Relaxed structures: amorphous Si65Al29Y6 oxynitride with 40% N

A learned potential made each cell by melting and quenching, and set its density. DFT then relaxed only the atoms.

A cell of the glass (Al9N19O28Si20Y2), relaxed in r2SCAN:
78
Lattice="9.8526 0 0 0 9.8526 0 0 0 9.8526" pbc="T T T"
Al 8.207 5.208 0.209
O 8.323 0.128 0.323
O 1.941 3.958 0.4
O 1.78 6.962 0.449
Si 0.751 8.155 0.352
Al 7.715 8.323 0.544
O 2.936 1.621 0.836
O 9.753 2.361 1.041
Y 5.868 2.596 0.976
N 0.984 9.659 1.114
Si 9.384 0.732 1.394
N 9.794 5.17 1.362
O 9.232 7.675 1.365
O 6.269 8.257 1.42
Si 0.731 3.716 1.543
Si 5.287 9.526 1.487
Si 2.458 0.401 1.793
N 7.463 5.809 2.02
N 3.669 9.04 2.022
Si 9.044 6.277 2.386
N 6.004 0.891 2.468
O 5.383 4.162 2.629
O 8.699 0.767 2.865
Si 6.094 5.612 2.943
O 1.205 3.63 3.081
N 4.826 6.691 3.119
O 1.956 0.816 3.307
Si 3.589 7.829 3.268
O 2.191 6.905 3.448
Si 7.197 0.571 3.643
Y 3.356 4.543 3.641
N 9.481 6.42 4.052
O 3.388 2.628 4.487
N 7.125 8.906 4.504
Al 5.73 7.751 4.565
Si 2.272 1.521 4.736
Al 0.398 3.792 4.726
N 6.572 5.939 4.813
Si 1.23 6.618 4.78
N 3.994 8.372 4.857
N 7.377 1.401 5.206
Si 8.313 5.853 5.243
O 0.835 2.196 5.35
N 8.517 4.134 5.256
N 1.62 5.025 5.359
O 4.078 5.298 5.838
O 2.363 0.444 5.958
Si 7.546 2.891 6.019
N 1.446 7.785 6.016
Si 7.6 9.658 6.018
Si 2.956 8.748 6.146
Si 5.681 5.206 6.168
N 6.04 3.603 6.579
N 8.602 6.895 6.631
N 9.256 9.64 6.552
Si 2.686 4.759 6.733
Al 0.239 1.385 6.884
Si 0.021 8.116 6.969
O 5.091 1.235 7.202
O 8.534 2.403 7.292
N 3.093 3.22 7.282
N 6.7 8.84 7.348
O 6.029 6.184 7.404
Si 4.734 2.755 7.467
O 3.674 8.72 7.583
Si 7.233 7.253 7.652
O 2.253 5.663 7.965
Al 5.12 9.605 8.07
O 0.869 2.085 8.433
O 0.249 8.141 8.63
Al 9.151 3.044 8.846
O 9.563 4.785 8.785
Al 2.635 2.631 9.14
O 4.608 2.969 9.132
O 7.641 6.912 9.241
Al 1.296 5.501 9.405
O 5.235 0.253 9.798
O 7.613 3.533 9.786

A cell of the glass (Al9N19O28Si20Y2), relaxed in r2SCAN:
78
Lattice="9.8526 0 0 0 9.8526 0 0 0 9.8526" pbc="T T T"
Si 3.372 9.595 0.073
N 4.794 8.631 0.152
N 3.954 1.299 0.33
O 0.52 5.624 0.321
O 3.226 6.335 0.632
N 5.845 2.756 0.914
N 5.897 6.391 1.186
Si 4.449 7.267 1.225
O 2.389 9.128 1.279
Si 7.487 3.099 1.383
N 7.934 4.721 1.475
Si 7.66 0.394 1.626
Si 5.027 1.461 1.739
Al 1.301 5.512 2.029
O 8.726 9.169 2.126
N 6.078 0.174 2.372
Si 6.923 5.7 2.401
N 7.909 1.896 2.475
O 2.795 4.722 2.781
Si 2.432 8.446 2.764
O 0.289 4.328 2.908
N 4.078 7.745 2.857
O 4.172 1.94 2.987
N 1.38 7.119 3.032
Al 5.806 8.415 3.253
N 7.251 7.132 3.453
Al 3.214 3.203 3.582
N 6.441 4.852 3.889
Y 9.394 8.26 3.855
O 1.987 9.547 3.872
Al 6.96 1.102 4.044
O 1.759 2.48 4.264
Si 0.612 3.63 4.294
Y 3.007 6.089 4.539
O 5.892 9.24 4.805
O 8.476 0.551 4.92
O 4.096 4.038 4.904
Si 7.145 6.112 4.914
Si 5.723 3.743 5.016
N 6.027 2.083 5.287
O 1.167 4.907 5.355
O 8.71 5.918 5.371
Al 2.14 0.419 5.479
N 9.245 3.235 5.466
Si 9.09 1.623 6.024
O 4.103 7.698 5.994
O 6.633 7.138 6.083
O 3.66 0.992 6.167
Si 9.557 4.786 6.247
Si 5.603 8.371 6.162
O 6.264 4.571 6.308
O 1.668 8.653 6.341
O 0.686 0.963 6.439
Si 5.196 1.282 6.618
Al 2.925 7.868 7.321
O 8.191 1.659 7.385
N 5.745 9.571 7.391
O 5.415 2.326 7.925
Al 5.566 4.562 7.878
N 9.595 5.049 7.89
Al 0.84 9.381 7.901
N 2.31 6.272 7.985
N 4.961 6.336 8.321
O 0.195 7.812 8.437
O 2.629 9.26 8.508
Si 0.714 6.298 8.583
Si 8.541 1.356 8.941
N 4.001 4.049 8.921
O 7.051 5.031 8.882
O 0.121 0.678 9.021
Si 3.537 5.662 8.97
O 7.133 7.767 9.003
Si 6.23 9.135 9.037
Si 6.303 6.425 9.343
Si 4.704 2.643 9.437
Al 8.755 4.663 9.568
N 7.323 0.438 9.75
O 8.491 2.827 9.778

A cell of the glass (Al9N19O30Si21Y2), relaxed in r2SCAN:
81
Lattice="9.9847 0 0 0 9.9847 0 0 0 9.9847" pbc="T T T"
Si 6.837 1.457 0.026
O 3.938 3.566 0.209
O 0.087 7.581 0.371
Al 3.831 6.551 0.609
O 5.505 6.608 0.59
N 7.575 0.115 0.849
O 6.672 2.705 1.013
N 3.049 8.134 1.114
Si 9.277 0.573 1.208
Si 6.938 6.25 1.202
Al 0.148 3.373 1.287
O 1.796 3.093 1.667
Si 3.248 3.666 1.704
O 9.197 2.032 1.832
O 3.129 5.423 1.918
N 7.787 7.555 2.031
Si 9.554 7.744 2.016
Si 6.964 9.126 2.148
O 6.616 5.074 2.327
O 5.358 8.962 2.308
O 9.509 4.527 2.397
Al 6.083 3.284 2.483
Si 3.717 8.831 2.486
N 9.731 9.401 2.481
N 4.279 2.914 2.813
O 3.259 0.333 3.045
N 0.599 6.766 2.958
Si 2.25 6.302 3.23
O 7.394 9.876 3.588
Si 0.028 5.278 3.731
N 3.223 7.646 3.698
Si 3.651 1.717 3.88
O 6.844 3.294 4.068
Al 7.061 5.102 4.076
Si 8.991 9.725 4.07
N 1.744 4.995 4.269
O 9.578 1.16 4.743
N 8.73 5.28 4.84
O 5.836 6.138 4.783
O 4.894 1.153 4.891
N 2.382 2.292 4.927
Si 3.12 8.194 5.321
Si 2.532 3.942 5.442
N 9.056 8.655 5.372
O 4.18 4.07 5.528
O 2.061 9.466 5.491
Al 1.218 1.065 5.557
Si 5.594 9.925 5.646
Y 7.846 2.409 5.75
N 4.762 8.49 5.817
Si 5.576 6.937 6.174
N 2.48 7.056 6.347
N 7 0.201 6.425
Al 8.157 5.693 6.537
O 6.809 4.307 6.634
Si 7.896 8.722 6.66
Si 5.161 4.305 6.833
N 7.094 7.222 6.831
Y 0.647 8.118 6.785
O 9.499 3.253 7.073
N 2.045 4.463 7.135
O 0.763 1.039 7.33
N 4.695 5.88 7.311
Si 2.977 5.954 7.478
N 9.639 5.955 7.715
O 4.811 3.071 7.82
Si 0.43 4.432 7.836
O 8.807 8.567 8.078
Al 9.475 2.098 8.578
O 1.86 8.997 8.551
O 7.77 1.876 8.735
Si 1.529 0.589 8.752
O 2.845 1.514 8.861
Al 8.842 7.01 9.028
Si 4.217 2.335 9.131
O 2.669 6.404 9.121
O 0.227 3.659 9.36
O 5.287 1.182 9.53
N 0.262 0.827 9.801
O 7.894 5.907 9.947
Al 1.803 7.899 9.885

A cell of the glass (Al9N19O28Si20Y2), relaxed in r2SCAN:
78
Lattice="9.8526 0 0 0 9.8526 0 0 0 9.8526" pbc="T T T"
O 7.402 3.173 0.136
O 4.955 4.047 0.191
Si 0.284 5.022 0.161
O 8.344 0.72 0.426
O 1.374 9.053 0.438
Si 3.02 8.795 0.667
O 8.791 5.742 0.923
O 6.266 7.015 0.914
Al 9.428 9.319 0.903
Si 7.405 1.842 1.093
N 5.701 1.655 1.525
O 3.245 7.4 1.535
Si 4.794 3.191 1.637
N 0.627 4.236 1.633
O 3.554 0.158 1.672
N 3.206 2.937 2.026
Si 1.696 3.278 2.524
Si 9.505 5.413 2.498
Si 5.01 0.499 2.587
N 8.185 2.289 2.555
N 9.27 9.406 2.712
O 1.029 1.668 2.771
N 5.668 4.005 2.862
O 5.849 9.086 2.952
Al 2.493 0.664 3.122
N 0.592 6.739 3.057
Y 6.005 6.981 3.073
Al 2.499 7.254 3.197
Si 9.267 1.172 3.288
Si 7.244 3.514 3.396
N 8.248 4.924 3.599
O 2.152 8.906 3.567
Si 9.55 8.064 3.696
O 4.026 6.657 3.933
O 1.422 3.858 4.021
N 4.115 1.127 4.073
O 8.08 7.382 4.164
Al 4.913 3.014 4.43
N 6.723 2.788 4.839
N 9.168 1.197 4.96
Si 7.993 5.92 5.054
O 0.215 8.362 5.243
N 3.828 4.039 5.403
Si 2.19 4.293 5.39
Al 4.301 5.822 5.514
O 2.14 5.957 5.476
N 6.363 6.005 5.585
Si 3.544 0.5 5.663
Si 7.911 2.014 5.704
O 1.964 0.79 5.768
Al 0.361 0.105 6.094
Al 0.831 6.922 6.143
O 3.882 8.843 6.138
N 9.23 5.715 6.234
O 6.944 0.824 6.478
O 1.25 3.763 6.616
O 4.324 1.357 6.817
O 8.532 3.036 6.81
Si 9.602 4.225 7.04
Si 6.191 6.554 7.22
N 4.406 6.59 7.284
N 1.642 7.905 7.432
Si 5.734 1.433 7.536
Si 3.37 8.009 7.481
O 9.097 9.81 7.504
Si 7.528 9.476 7.727
N 7.1 7.869 7.815
O 5.9 2.978 7.853
N 6.656 5.506 8.563
O 6.345 0.427 8.652
O 9.64 4.334 8.667
Si 6.33 3.946 9.066
Al 0.91 7.731 9.062
N 3.745 8.48 9.076
O 1.388 6.133 9.63
Al 7.564 6.899 9.552
Y 4.458 6.348 9.686
O 9.072 7.959 9.67

A cell of the glass (Al9N19O28Si20Y2), relaxed in r2SCAN:
78
Lattice="9.8526 0 0 0 9.8526 0 0 0 9.8526" pbc="T T T"
N 1.546 8.978 0.09
O 8.199 6.147 0.15
N 3.339 6.313 0.642
O 7.577 2.972 0.751
Al 1.639 7.414 0.953
N 0.36 1.585 1.132
Si 6.07 2.555 1.115
N 2.698 3.102 1.436
N 5.324 7.974 1.445
O 7.836 8.471 1.441
Si 8.512 6.985 1.552
O 0.223 6.931 1.805
N 5.952 0.966 1.907
Si 1.181 2.747 1.991
Si 4.032 7.065 1.955
Si 6.415 9.121 2.085
O 0.13 3.892 2.382
N 5.319 3.355 2.499
O 2.675 7.799 2.613
O 7.851 6.046 2.764
O 4.565 6.006 3.123
Si 5.323 1.802 3.298
Al 8.936 4.739 3.423
Si 4.448 4.414 3.553
O 8.709 0.713 3.811
N 6.544 8.981 3.77
O 3.86 1.611 3.94
O 1.305 1.91 3.881
Si 2.305 8.193 4.225
O 0.94 9.081 4.152
N 2.9 4.1 4.336
O 0.276 5.61 4.418
Y 6.461 6.857 4.439
Si 7.293 0.403 4.546
Si 0.302 0.677 4.51
N 6.439 1.885 4.598
Si 2.706 2.406 4.75
O 5.524 4.502 4.84
O 3.447 9.022 4.939
N 8.147 4.157 5.067
Si 1.783 5.244 5.114
N 2.425 6.803 5.254
Si 6.666 3.398 5.398
O 8.268 6.814 5.624
Si 9.19 5.23 5.95
O 9.843 1.005 6.042
O 5.339 7.968 6.158
O 7.386 9.773 6.19
Al 3.562 7.789 6.348
N 2.617 2.074 6.412
N 0.942 4.54 6.436
O 6.222 3.198 6.973
Si 6.038 9.13 7.084
Al 8.238 7.381 7.306
Al 8.85 0.403 7.362
Si 3.224 0.836 7.449
O 2.644 9.081 7.387
N 5.012 0.642 7.51
O 9.538 8.534 7.516
Al 1.529 3.229 7.629
O 8.633 5.624 7.556
O 3.844 6.599 7.891
Si 5.968 2.024 8.098
N 6.855 8.188 8.205
Al 1.239 8.261 8.314
O 7.514 1.47 8.387
O 0.009 0.996 8.667
O 2.87 4.173 8.709
N 2.536 1.584 8.917
O 0.065 3.603 8.9
N 1.22 6.459 8.937
Al 9.56 5.342 9.032
Si 2.817 5.851 8.951
Y 5.817 6.8 9.443
N 5.111 2.696 9.515
Al 8.933 2.254 9.707
Si 1.217 0.727 9.811
Si 3.352 2.856 9.798

A cell of the glass (Al9N19O28Si20Y2), relaxed in r2SCAN:
78
Lattice="9.8526 0 0 0 9.8526 0 0 0 9.8526" pbc="T T T"
N 8.546 6.049 0.029
O 9.684 8.551 0.05
Al 1.02 4.032 0.26
N 7.061 8.451 0.341
Si 1.405 8.37 0.376
O 3.696 1.972 0.493
O 1.513 0.241 0.607
Al 5.358 2.591 0.623
Si 0.071 1.092 0.748
O 6.408 1.274 0.775
O 4.35 8.728 0.882
Si 7.099 9.782 1.269
N 0.817 2.466 1.442
Si 8.839 5.567 1.574
O 8.666 0.517 1.768
Al 2.541 1.683 1.792
N 0.699 5.155 1.827
N 3.367 5.775 1.827
N 5.445 3.84 1.975
O 8.175 4.083 2
N 1.764 7.94 1.961
Al 3.446 8.673 2.347
Si 1.859 6.341 2.437
Si 4.004 4.477 2.725
O 8.401 6.616 2.696
O 3.289 0.51 2.856
Si 6.872 3.709 2.867
O 6.73 9.526 2.927
N 2.908 3.173 2.964
Al 1.09 3.627 2.973
Al 8.063 0.985 3.452
O 6.929 2.259 3.54
N 4.302 7.94 3.842
Si 5.831 8.614 4.104
O 6.91 4.724 4.23
N 1.897 6.311 4.197
O 9.479 1.388 4.254
Al 7.84 6.336 4.269
N 4.358 5.115 4.369
Y 3.877 1.736 4.558
Si 3.545 6.63 4.74
O 6.89 7.646 4.737
N 0.632 3.864 4.778
O 5.746 0.024 5.161
Si 0.786 5.52 5.274
Si 0.443 2.25 5.376
Si 5.641 4.725 5.401
O 9.078 5.987 5.379
N 1.937 1.5 5.557
O 5.456 3.144 5.967
N 3.538 6.876 6.476
N 6.109 5.702 6.637
O 3.966 0.574 6.676
O 9.473 2.098 6.76
O 1.11 6.136 6.815
Si 5.458 9.766 6.801
Si 2.345 0.638 6.915
O 1.765 8.972 7.093
Si 5.049 6.793 7.337
O 6.368 1.089 7.408
Si 6.129 2.686 7.446
Si 2.11 7.357 7.389
Y 8.417 5.535 7.636
N 5.467 8.399 7.695
O 8.271 7.626 7.854
N 7.474 3.402 8.007
O 2.315 1.683 8.203
Si 8.937 2.613 8.19
O 4.915 2.927 8.594
O 0.008 3.844 8.713
Si 3.249 2.772 8.95
O 4.847 6.408 9.002
N 2.186 7.303 9.106
O 9.121 1.373 9.238
N 2.657 4.259 9.315
Si 8.383 7.678 9.443
Al 5.39 8.13 9.535
Al 3.312 5.91 9.811
